Relaxed structures from a DFT study of interstitial Os in Si (Fd-3m)

They can include metastable forms and reference structures, such as a clean host or a free molecule. Learned potentials proposed many of the starting structures, and made any amorphous part.

A periodic cell (OsSi256, net moment 2 μB), relaxed in DD-r2SCAN (8.5% exact exchange):
257
Lattice="-10.8755 10.8755 10.8755 10.8755 -10.8755 10.8755 10.8755 10.8755 -10.8755" pbc="T T T"
Si 10.875 8.165 -8.156
Si 8.164 10.876 -8.156
Si 9.514 6.813 -6.795
Si 6.813 9.514 -6.795
Si 10.874 5.443 -5.442
Si 8.151 8.151 -5.432
Si 5.442 10.874 -5.442
Si 9.517 4.081 -4.081
Si 14.954 4.076 -4.078
Si 6.793 6.794 -4.074
Si 12.231 6.785 -4.066
Si 4.08 9.517 -4.081
Si 9.514 9.514 -4.094
Si 6.785 12.232 -4.066
Si 10.874 2.72 -2.719
Si 16.313 2.717 -2.719
Si 8.158 5.438 -2.718
Si 13.596 5.43 -2.711
Si 5.437 8.159 -2.718
Si 10.874 8.161 -2.723
Si 2.719 10.875 -2.719
Si 8.16 10.874 -2.723
Si 5.43 13.597 -2.711
Si 9.515 1.36 -1.359
Si 14.955 1.358 -1.356
Si 6.799 4.079 -1.359
Si 12.234 4.074 -1.355
Si 4.078 6.8 -1.359
Si 9.517 6.8 -1.361
Si 1.359 9.516 -1.359
Si 6.799 9.517 -1.361
Si 4.074 12.235 -1.355
Si 1.358 14.956 -1.356
Si 0 0 0.009
Si 5.432 -0.001 0.005
Si 10.875 0 0
Si 16.318 0.002 0.005
Si 8.155 2.718 0.002
Si 13.595 2.717 0.003
Si 2.754 2.755 -0.035
Si -0.002 5.433 0.005
Si 5.445 5.445 -0.002
Si 10.874 5.439 0
Si 2.717 8.155 0.002
Si 8.159 8.159 -0.001
Si -0.001 10.876 0
Si 5.438 10.875 0
Si 2.716 13.595 0.003
Si 0.001 16.318 0.005
Si 1.414 1.414 1.305
Si 9.515 -1.358 1.361
Si 14.956 -1.358 1.361
Si 6.794 1.359 1.361
Si 12.235 1.359 1.361
Si 17.688 1.362 1.358
Si 4.09 4.091 1.363
Si 9.515 4.079 1.36
Si 14.955 4.076 1.361
Si 1.358 6.795 1.361
Si 6.801 6.802 1.36
Si 12.235 6.797 1.359
Si -1.359 9.516 1.361
Si 4.078 9.516 1.36
Si 9.517 9.517 1.36
Si 1.358 12.235 1.361
Si 6.797 12.235 1.359
Si -1.359 14.957 1.361
Si 4.075 14.956 1.361
Si 1.361 17.689 1.358
Si 5.432 -2.714 2.718
Si 10.875 -2.719 2.719
Si 16.318 -2.714 2.721
Os 0 0 2.719
Si 2.71 0 2.719
Si 8.155 0 2.719
Si 13.595 0 2.719
Si 0 2.711 2.719
Si 5.432 2.715 2.721
Si 10.875 2.719 2.719
Si 16.318 2.715 2.718
Si -2.715 5.433 2.718
Si 2.714 5.433 2.721
Si 8.155 5.437 2.72
Si 13.595 5.437 2.719
Si -0.001 8.156 2.719
Si 5.437 8.156 2.72
Si 10.875 8.157 2.719
Si -2.72 10.876 2.719
Si 2.719 10.876 2.719
Si 8.156 10.876 2.719
Si -0.001 13.596 2.719
Si 5.437 13.595 2.719
Si -2.715 16.318 2.721
Si 2.714 16.318 2.718
Si 9.515 -4.078 4.079
Si 14.955 -4.075 4.078
Si 1.414 -1.414 4.133
Si 6.794 -1.358 4.078
Si 12.235 -1.358 4.078
Si -1.415 1.414 4.133
Si 4.062 1.361 4.081
Si 9.515 1.359 4.078
Si 14.956 1.359 4.078
Si 1.361 4.063 4.081
Si 6.795 4.076 4.078
Si 12.235 4.079 4.079
Si -1.359 6.795 4.078
Si 4.075 6.795 4.078
Si 9.515 6.797 4.079
Si -4.079 9.516 4.079
Si 1.358 9.516 4.078
Si 6.797 9.516 4.079
Si -1.359 12.235 4.078
Si 4.078 12.236 4.079
Si -4.076 14.956 4.078
Si 1.358 14.957 4.078
Si 10.874 -5.438 5.439
Si 16.313 -5.438 5.436
Si 8.155 -2.717 5.437
Si 13.595 -2.716 5.436
Si 0 0 5.43
Si 5.432 0.002 5.434
Si 10.875 0 5.438
Si 2.724 2.725 5.444
Si 8.155 2.717 5.436
Si 13.595 2.718 5.437
Si 0.001 5.433 5.434
Si 5.437 5.438 5.436
Si 10.875 5.439 5.439
Si -2.718 8.155 5.437
Si 2.716 8.156 5.436
Si 8.157 8.158 5.44
Si -5.439 10.875 5.439
Si -0.001 10.876 5.438
Si 5.438 10.876 5.439
Si -2.717 13.595 5.436
Si 2.717 13.596 5.437
Si 2.754 -2.754 5.474
Si -2.755 2.755 5.474
Si 9.517 -6.8 6.8
Si 14.954 -6.797 6.795
Si 6.799 -4.079 6.798
Si 12.234 -4.074 6.793
Si 4.09 -1.356 6.81
Si 9.515 -1.359 6.798
Si 1.361 1.362 6.782
Si 6.795 1.358 6.795
Si 12.235 1.36 6.798
Si -1.357 4.091 6.81
Si 4.081 4.082 6.801
Si 9.516 4.074 6.793
Si 14.951 4.079 6.798
Si -4.079 6.8 6.798
Si 1.358 6.795 6.795
Si 6.796 6.797 6.795
Si 12.233 6.8 6.8
Si -6.8 9.517 6.8
Si -1.36 9.516 6.798
Si 4.074 9.516 6.793
Si 9.517 9.517 6.8
Si -4.075 12.235 6.793
Si 1.359 12.236 6.798
Si 6.799 12.234 6.8
Si 13.596 -5.43 8.15
Si 8.154 5.431 8.15
Si 5.43 8.154 8.15
Si -5.431 13.597 8.15
Si 10.874 -8.161 8.162
Si 8.158 -5.437 8.157
Si 5.445 -2.721 8.164
Si 10.874 -2.719 8.158
Si 2.714 0.002 8.152
Si 8.155 0.001 8.156
Si 0.001 2.715 8.152
Si 5.437 2.717 8.157
Si 10.875 2.72 8.158
Si -2.722 5.445 8.164
Si 2.716 5.438 8.157
Si 13.592 5.438 8.157
Si -5.438 8.159 8.157
Si 0 8.156 8.156
Si 10.876 8.161 8.162
Si -8.161 10.874 8.162
Si -2.72 10.875 8.158
Si 2.719 10.876 8.158
Si 8.16 10.877 8.162
Si 9.514 -9.514 9.532
Si 6.793 -6.793 9.513
Si 12.231 -6.785 9.504
Si 4.078 -4.079 9.519
Si 9.517 -4.08 9.519
Si 1.358 -1.358 9.514
Si 6.801 -1.359 9.521
Si -1.359 1.359 9.514
Si 4.075 1.358 9.514
Si 9.515 1.36 9.516
Si -4.079 4.079 9.519
Si 1.358 4.076 9.514
Si 6.796 4.076 9.516
Si -6.794 6.794 9.513
Si -1.36 6.802 9.521
Si 4.075 6.797 9.516
Si 9.519 6.785 9.504
Si -9.515 9.514 9.532
Si -4.081 9.517 9.519
Si 1.36 9.516 9.516
Si 6.785 9.52 9.504
Si -6.786 12.232 9.504
Si 8.12 8.121 10.84
Si 8.151 -8.151 10.87
Si 5.437 -5.437 10.878
Si 2.717 -2.717 10.874
Si 8.159 -2.72 10.878
Si 0 0 10.875
Si 5.437 0.001 10.875
Si -2.718 2.718 10.874
Si 2.716 2.717 10.875
Si 8.157 2.72 10.877
Si -5.438 5.438 10.878
Si 0 5.437 10.875
Si 5.43 5.431 10.873
Si -8.152 8.151 10.87
Si -2.72 8.159 10.878
Si 2.72 8.158 10.877
Si 9.514 -6.813 12.233
Si 6.799 -4.08 12.236
Si 4.078 -1.359 12.235
Si 1.358 1.359 12.235
Si 6.796 1.36 12.235
Si -1.36 4.079 12.235
Si 4.074 4.074 12.235
Si -4.081 6.8 12.236
Si 1.36 6.797 12.235
Si 6.785 6.785 12.239
Si -6.813 9.514 12.233
Si 9.461 9.462 12.181
Si 5.438 -2.719 13.594
Si 2.719 0 13.595
Si 0 2.719 13.595
Si 5.438 2.72 13.595
Si -2.72 5.439 13.594
Si 2.719 5.439 13.595
Si 6.785 -6.785 14.951
Si 4.074 -4.074 14.954
Si 1.358 -1.358 14.954
Si -1.359 1.358 14.954
Si 4.078 1.36 14.955
Si -4.075 4.074 14.954
Si 1.359 4.079 14.955
Si -6.786 6.785 14.951
Si 5.43 -5.43 16.316
Si 2.716 -2.716 16.315
Si 0 0 16.315
Si -2.717 2.717 16.315
Si 2.717 2.718 16.315
Si -5.431 5.43 16.316
Si 1.358 1.359 17.676

A periodic cell (OsSi256, charge -1, net moment 1 μB), relaxed in DD-r2SCAN (8.5% exact exchange):
257
Lattice="-10.8755 10.8755 10.8755 10.8755 -10.8755 10.8755 10.8755 10.8755 -10.8755" pbc="T T T"
Si 10.875 8.213 -8.156
Si 8.176 10.876 -8.156
Os 10.874 10.874 -8.155
Si 9.531 6.829 -6.812
Si 6.821 9.516 -6.804
Si 9.446 12.279 -6.728
Si 5.44 5.439 -5.44
Si 10.874 5.45 -5.446
Si 8.159 8.152 -5.44
Si 5.45 10.874 -5.445
Si 9.52 4.085 -4.085
Si 14.956 4.076 -4.075
Si 6.799 6.798 -4.08
Si 12.235 6.784 -4.067
Si 4.084 9.52 -4.084
Si 9.523 9.516 -4.102
Si 6.786 12.238 -4.067
Si 4.073 14.955 -4.074
Si 10.874 2.722 -2.721
Si 16.315 2.716 -2.716
Si 8.159 5.439 -2.721
Si 13.597 5.431 -2.709
Si 5.44 8.159 -2.721
Si 10.874 8.159 -2.725
Si 2.72 10.875 -2.72
Si 8.164 10.874 -2.732
Si 5.427 13.595 -2.709
Si 2.715 16.314 -2.716
Si 9.515 1.361 -1.36
Si 14.959 1.356 -1.353
Si 6.801 4.08 -1.363
Si 12.236 4.074 -1.354
Si 4.081 6.8 -1.362
Si 9.519 6.8 -1.362
Si 1.36 9.515 -1.36
Si 6.803 9.52 -1.365
Si 4.071 12.236 -1.352
Si 1.354 14.96 -1.352
Si 6.793 14.955 -1.355
Si 1.352 20.392 -1.335
Si -0.001 0 0.021
Si 5.424 -0.001 0.008
Si 10.875 0 -0.001
Si 16.326 0.002 0.008
Si 8.153 2.717 0.001
Si 13.597 2.716 0.004
Si 2.75 2.752 -0.031
Si -0.001 5.425 0.009
Si 5.446 5.444 -0.003
Si 10.874 5.437 0
Si 2.717 8.154 0.001
Si 8.159 8.16 -0.003
Si -0.001 10.876 0
Si 5.439 10.875 -0.002
Si 2.714 13.597 0.005
Si 0 16.326 0.009
Si 2.716 19.027 0.003
Si 1.427 1.403 1.292
Si 4.054 -1.359 1.367
Si 9.514 -1.357 1.361
Si 14.959 -1.359 1.36
Si 6.791 1.359 1.36
Si 12.236 1.357 1.361
Si 17.696 1.36 1.367
Si -1.345 4.047 1.375
Si 4.089 4.091 1.359
Si 9.514 4.078 1.36
Si 14.956 4.076 1.363
Si 1.359 6.792 1.36
Si 6.802 6.802 1.358
Si 12.234 6.798 1.359
Si -1.358 9.515 1.362
Si 4.078 9.515 1.359
Si 9.516 9.519 1.358
Si 1.356 12.237 1.362
Si 6.795 12.237 1.359
Si -1.36 14.96 1.36
Si 4.07 14.96 1.364
Si 1.343 17.705 1.375
Si 5.43 -2.717 2.719
Si 10.875 -2.717 2.719
Si 16.32 -2.716 2.72
Si 2.698 0 2.719
Si 8.152 0 2.719
Si 13.597 0 2.719
Si -0.001 2.663 2.719
Si 5.43 2.717 2.72
Si 10.875 2.717 2.719
Si 16.319 2.717 2.719
Si -2.711 5.425 2.719
Si 2.709 5.425 2.72
Si 8.156 5.439 2.72
Si 13.594 5.439 2.718
Si -0.001 8.153 2.719
Si 5.435 8.154 2.72
Si 10.875 8.159 2.719
Si -2.72 10.876 2.719
Si 2.718 10.876 2.719
Si 8.154 10.876 2.719
Si -0.001 13.599 2.719
Si 5.435 13.598 2.719
Si -2.71 16.326 2.72
Si 2.709 16.326 2.719
Si 9.514 -4.077 4.078
Si 14.956 -4.076 4.075
Si 1.429 -1.403 4.148
Si 6.791 -1.359 4.078
Si 12.236 -1.357 4.078
Si 4.054 1.36 4.072
Si 9.514 1.357 4.078
Si 14.959 1.359 4.078
Si 1.344 4.047 4.064
Si 6.793 4.076 4.075
Si 12.235 4.078 4.078
Si -1.36 6.792 4.079
Si 4.07 6.791 4.074
Si 9.516 6.798 4.08
Si -4.08 9.515 4.08
Si 1.356 9.515 4.076
Si 6.795 9.515 4.079
Si -1.358 12.237 4.076
Si 4.078 12.236 4.08
Si -4.072 14.96 4.074
Si 1.359 14.96 4.079
Si 4.089 17.66 4.08
Si 10.874 -5.437 5.438
Si 8.153 -2.717 5.437
Si 13.597 -2.715 5.435
Si -0.001 0 5.417
Si 5.424 0.002 5.43
Si 10.875 0 5.44
Si 2.715 2.724 5.436
Si 8.153 2.716 5.435
Si 13.596 2.717 5.437
Si 0 5.426 5.429
Si 5.435 5.437 5.435
Si 10.876 5.437 5.438
Si 16.303 5.445 5.442
Si -2.719 8.154 5.437
Si 2.714 8.154 5.434
Si 8.157 8.158 5.441
Si -5.44 10.875 5.44
Si -0.001 10.876 5.438
Si 5.439 10.876 5.44
Si -2.715 13.597 5.434
Si 2.717 13.598 5.437
Si 2.75 -2.752 5.47
Si -2.752 2.752 5.47
Si 9.519 -6.799 6.801
Si 6.801 -4.079 6.801
Si 12.236 -4.073 6.792
Si 4.088 -1.362 6.808
Si 9.515 -1.361 6.799
Si 1.351 1.36 6.774
Si 6.79 1.356 6.792
Si 12.235 1.361 6.799
Si -1.361 4.091 6.809
Si 4.075 4.078 6.795
Si 9.513 4.074 6.792
Si -4.082 6.8 6.801
Si 1.354 6.791 6.79
Si 6.793 6.796 6.793
Si 12.231 6.8 6.801
Si -6.804 9.52 6.804
Si -1.361 9.515 6.798
Si 4.071 9.515 6.791
Si 9.516 9.517 6.803
Si -4.072 12.237 6.791
Si 1.36 12.236 6.798
Si 6.803 12.231 6.804
Si -6.794 14.955 6.793
Si 13.597 -5.431 8.148
Si 2.71 0.002 8.144
Si 8.152 5.431 8.148
Si 5.427 8.156 8.147
Si -5.428 13.595 8.147
Si 10.874 -8.159 8.164
Si 8.159 -5.438 8.159
Si 5.447 -2.719 8.167
Si 10.874 -2.722 8.159
Si 8.154 0.001 8.156
Si 0 2.717 8.15
Si 5.434 2.716 8.154
Si 10.875 2.722 8.159
Si -2.723 5.444 8.166
Si 2.715 5.437 8.155
Si -5.441 8.16 8.16
Si 0 8.154 8.155
Si 10.875 8.159 8.164
Si -8.165 10.874 8.17
Si -2.722 10.875 8.158
Si 2.72 10.876 8.158
Si 8.164 10.877 8.17
Si 9.523 -9.516 9.541
Si 6.799 -6.798 9.519
Si 12.235 -6.784 9.505
Si 4.081 -4.079 9.521
Si 9.52 -4.085 9.524
Si 1.358 -1.359 9.511
Si 6.803 -1.361 9.523
Si -1.36 1.359 9.511
Si 4.071 1.356 9.51
Si 9.514 1.361 9.516
Si 1.355 4.076 9.513
Si 6.793 4.076 9.513
Si -6.8 6.798 9.519
Si -1.362 6.802 9.522
Si 4.073 6.796 9.513
Si 9.514 6.785 9.505
Si -4.085 9.52 9.522
Si 1.359 9.515 9.515
Si 6.786 9.513 9.506
Si -6.787 12.238 9.506
Si 8.124 8.124 10.844
Si 8.159 -8.151 10.878
Si 5.439 -5.438 10.879
Si 2.717 -2.717 10.873
Si 8.16 -2.721 10.88
Si -0.001 0 10.872
Si 5.436 0.001 10.874
Si -2.719 2.717 10.873
Si 2.715 2.716 10.873
Si 8.157 2.722 10.877
Si -5.441 5.439 10.879
Si 0 5.439 10.876
Si 5.428 5.431 10.872
Si -2.723 8.16 10.879
Si 2.721 8.158 10.877
Si 6.804 -4.084 12.24
Si 4.079 -1.361 12.235
Si 1.358 1.357 12.234
Si 6.796 1.361 12.234
Si -1.36 4.078 12.234
Si 4.072 4.074 12.233
Si -4.082 6.799 12.239
Si 1.36 6.798 12.236
Si 6.785 6.785 12.234
Si 9.446 9.473 12.166
Si 5.439 -2.722 13.594
Si 2.72 0 13.595
Si -0.001 2.717 13.595
Si 5.439 2.722 13.595
Si -2.72 5.437 13.594
Si 2.718 5.437 13.596
Si 6.785 -6.784 14.955
Si 4.072 -4.073 14.956
Si 1.358 -1.357 14.956
Si -1.359 1.357 14.956
Si 4.079 1.361 14.955
Si -4.074 4.073 14.956
Si 1.358 4.078 14.955
Si 2.715 -2.715 16.317
Si -0.001 0 16.318
Si -2.716 2.716 16.317
Si 2.717 2.717 16.316
Si -5.429 5.431 16.317
Si 1.358 1.359 17.679

A periodic cell (OsSi256, charge +2), relaxed in r2SCAN:
257
Lattice="-10.8885 10.8885 10.8885 10.8885 -10.8885 10.8885 10.8885 10.8885 -10.8885" pbc="T T T"
Si 8.174 10.88 -8.161
Si 9.529 6.808 -6.805
Si 12.247 9.525 -6.804
Si 5.445 5.443 -5.443
Si 10.893 5.442 -5.444
Si 16.328 5.446 -5.444
Si 8.163 8.164 -5.448
Si 13.612 8.162 -5.444
Si 5.45 10.88 -5.436
Si 4.083 4.083 -4.084
Si 6.806 6.808 -4.081
Si 12.233 6.821 -4.073
Si 4.081 9.524 -4.08
Si 9.512 9.542 -4.098
Si 6.802 12.252 -4.08
Si 4.08 14.974 -4.082
Si 5.444 2.723 -2.721
Si 2.722 5.444 -2.723
Si 8.167 5.442 -2.718
Si 13.61 5.444 -2.725
Si 5.443 8.164 -2.72
Si 10.869 8.185 -2.741
Si 2.722 10.89 -2.723
Si 8.163 10.892 -2.72
Si 5.442 13.612 -2.722
Si 2.722 16.332 -2.719
Si 4.083 1.36 -1.361
Si 12.193 4.027 -1.417
Si 1.362 4.084 -1.361
Si 6.803 4.086 -1.358
Si 17.683 4.067 -1.377
Si 4.081 6.804 -1.361
Si 9.537 6.821 -1.377
Si 1.36 9.528 -1.361
Si 6.806 9.525 -1.364
Si 12.234 9.517 -1.377
Si 4.083 12.249 -1.362
Si 1.361 14.972 -1.36
Si -0.001 0.001 0.001
Si 5.445 0.001 -0.001
Si 10.893 0 -0.002
Si 16.328 0 0.002
Si 2.722 2.721 0
Si 8.167 2.726 -0.002
Si 13.61 2.719 0
Si 0.003 5.444 0
Si 5.441 5.444 0
Si 10.886 5.444 0
Os 13.61 5.444 0
Si 2.722 8.167 0
Si 8.167 8.162 0.002
Si -0.001 10.887 -0.001
Si 5.445 10.887 0.001
Si 2.722 13.609 0
Si -0.002 16.332 0
Si 4.083 -1.361 1.362
Si 9.529 -1.36 1.364
Si 17.709 1.345 1.352
Si 1.36 1.36 1.361
Si 6.806 1.363 1.364
Si 12.234 1.371 1.377
Si 15.027 4.027 1.417
Si -1.36 4.086 1.358
Si 4.081 4.084 1.36
Si 9.537 4.067 1.377
Si 1.362 6.804 1.36
Si 6.803 6.802 1.358
Si 12.193 6.861 1.417
Si -1.362 9.525 1.364
Si 4.083 9.528 1.361
Si 9.511 9.543 1.352
Si 1.361 12.249 1.362
Si 6.802 12.252 1.359
Si -1.362 14.971 1.362
Si 4.082 14.972 1.36
Si 1.361 17.693 1.36
Si -1.358 20.413 1.359
Si 5.442 -2.724 2.722
Si 16.331 -2.723 2.72
Si 2.722 -0.002 2.723
Si 8.163 -0.004 2.72
Si 13.612 0 2.718
Si 0 2.723 2.72
Si 5.443 2.724 2.72
Si 10.869 2.703 2.741
Si 2.722 5.444 2.723
Si 8.167 5.446 2.718
Si 13.61 5.444 2.725
Si 0 8.164 2.72
Si 5.444 8.165 2.72
Si -2.719 10.892 2.72
Si 2.721 10.89 2.723
Si 8.158 10.896 2.728
Si 0.001 13.612 2.722
Si 5.441 13.613 2.721
Si -2.721 16.332 2.723
Si 2.722 16.332 2.719
Si 0.002 19.052 2.721
Si 16.376 2.678 2.766
Si 10.844 8.21 2.766
Si 14.971 -4.083 4.084
Si 6.802 -1.364 4.08
Si 12.247 -1.36 4.081
Si 17.691 -1.364 4.081
Si 9.512 1.346 4.098
Si 14.962 1.345 4.099
Si -1.359 1.363 4.081
Si 4.081 1.364 4.08
Si -4.068 4.092 4.099
Si 1.36 4.083 4.084
Si 6.806 4.08 4.081
Si 12.233 4.067 4.073
Si -1.362 6.808 4.081
Si 4.083 6.805 4.084
Si 9.511 6.796 4.099
Si -4.069 9.542 4.098
Si 1.363 9.524 4.08
Si 6.802 9.525 4.081
Si -1.359 12.252 4.08
Si 4.085 12.251 4.084
Si 1.364 14.974 4.082
Si 6.803 14.969 4.084
Si 4.08 17.691 4.082
Si 10.887 -5.444 5.446
Si 8.174 -2.717 5.436
Si 13.611 -2.721 5.443
Si 0.002 0.003 5.441
Si 5.45 0.008 5.436
Si 10.89 -0.004 5.448
Si 2.722 2.721 5.446
Si 8.163 2.724 5.448
Si 13.612 2.726 5.444
Si -0.001 5.443 5.443
Si 5.445 5.445 5.443
Si 10.893 5.446 5.444
Si 16.328 5.442 5.444
Si -2.719 8.164 5.448
Si 2.721 8.167 5.446
Si 13.608 8.162 5.444
Si -5.447 10.892 5.448
Si -0.006 10.88 5.436
Si 5.442 10.885 5.441
Si -2.731 13.605 5.436
Si 2.72 13.615 5.445
Si -2.714 2.716 5.452
Si 8.158 8.172 5.452
Si 9.526 -6.808 6.807
Si 6.821 -4.092 6.789
Si 12.249 -4.083 6.805
Si 9.53 -1.364 6.808
Si 4.074 -1.345 6.789
Si 1.358 1.36 6.807
Si 6.802 1.364 6.808
Si 12.247 1.363 6.804
Si -1.358 4.085 6.808
Si 4.083 4.082 6.805
Si 9.529 4.08 6.804
Si -4.085 6.808 6.804
Si 1.361 6.806 6.805
Si 6.802 6.803 6.808
Si 12.252 6.802 6.807
Si -6.803 9.525 6.804
Si -1.359 9.524 6.808
Si 4.085 9.528 6.807
Si 9.53 9.525 6.808
Si 1.37 12.233 6.789
Si 6.82 12.234 6.79
Si -4.086 12.252 6.808
Si -1.377 14.981 6.789
Si 4.099 14.956 6.816
Si 5.487 -2.679 8.123
Si -0.044 13.567 8.123
Si 5.463 13.592 8.148
Si 10.889 -8.164 8.169
Si 8.165 -5.443 8.171
Si 10.888 -2.724 8.168
Si 2.724 -0.001 8.171
Si 8.174 0.008 8.161
Si 0.002 2.723 8.169
Si 5.442 2.722 8.168
Si 10.891 2.724 8.167
Si -2.724 5.443 8.165
Si 2.722 5.444 8.165
Si 8.167 5.445 8.165
Si -5.447 8.164 8.167
Si 0.001 8.166 8.168
Si 5.441 8.165 8.169
Si 10.89 8.165 8.167
Si -8.167 10.887 8.165
Si -2.731 10.88 8.161
Si 2.72 10.889 8.171
Si 8.169 10.885 8.168
Si 9.526 -9.526 9.525
Si 9.529 -4.086 9.53
Si 4.139 -4.028 9.472
Si 6.821 -1.345 9.536
Si -1.359 1.36 9.525
Si 4.08 1.362 9.53
Si 9.53 1.364 9.529
Si -4.083 4.083 9.527
Si 1.361 4.084 9.528
Si 6.805 4.082 9.527
Si -6.806 6.804 9.529
Si -1.362 6.806 9.527
Si 4.082 6.804 9.528
Si 9.527 6.805 9.527
Si -9.528 9.528 9.527
Si -4.087 9.524 9.529
Si 1.364 9.526 9.53
Si 6.803 9.528 9.525
Si -1.377 12.233 9.536
Si 4.099 12.26 9.512
Si 8.165 -8.162 10.89
Si 5.446 -5.444 10.888
Si 2.722 -2.72 10.888
Si 8.165 -2.727 10.887
Si 0.004 -0.001 10.89
Si 5.439 -0.001 10.887
Si -2.721 2.721 10.889
Si 2.722 2.725 10.888
Si 8.165 2.721 10.888
Si -5.443 5.444 10.888
Si -0.002 5.444 10.888
Si 5.445 5.444 10.888
Si -8.167 8.167 10.888
Si -2.721 8.167 10.888
Si 2.722 8.163 10.888
Si 8.165 8.167 10.889
Si 1.364 1.362 12.247
Si -1.362 4.082 12.25
Si 4.082 4.084 12.249
Si 1.361 6.804 12.249
Si 6.805 6.806 12.25
Si 4.08 9.526 12.247
Si 6.795 -4.068 12.265
Si 4.099 -1.372 12.265
Si 6.803 1.36 12.252
Si -4.083 6.805 12.25
Si 8.165 -5.446 13.606
Si 5.463 -2.704 13.629
Si 2.72 -0.001 13.606
Si 0.001 2.722 13.609
Si 5.441 2.723 13.608
Si -2.724 5.445 13.611
Si 2.722 5.444 13.612
Si 0.002 8.165 13.608
Si 4.099 -4.068 14.961
Si 1.37 -1.345 14.988
Si -1.359 1.364 14.969
Si 4.085 1.36 14.97
Si 1.361 4.082 14.972
Si 6.802 4.085 14.969
Si -1.358 6.803 14.969
Si -0.006 0.008 16.341
Si -2.719 2.724 16.329
Si 2.721 2.721 16.331
Si 1.363 1.364 17.697
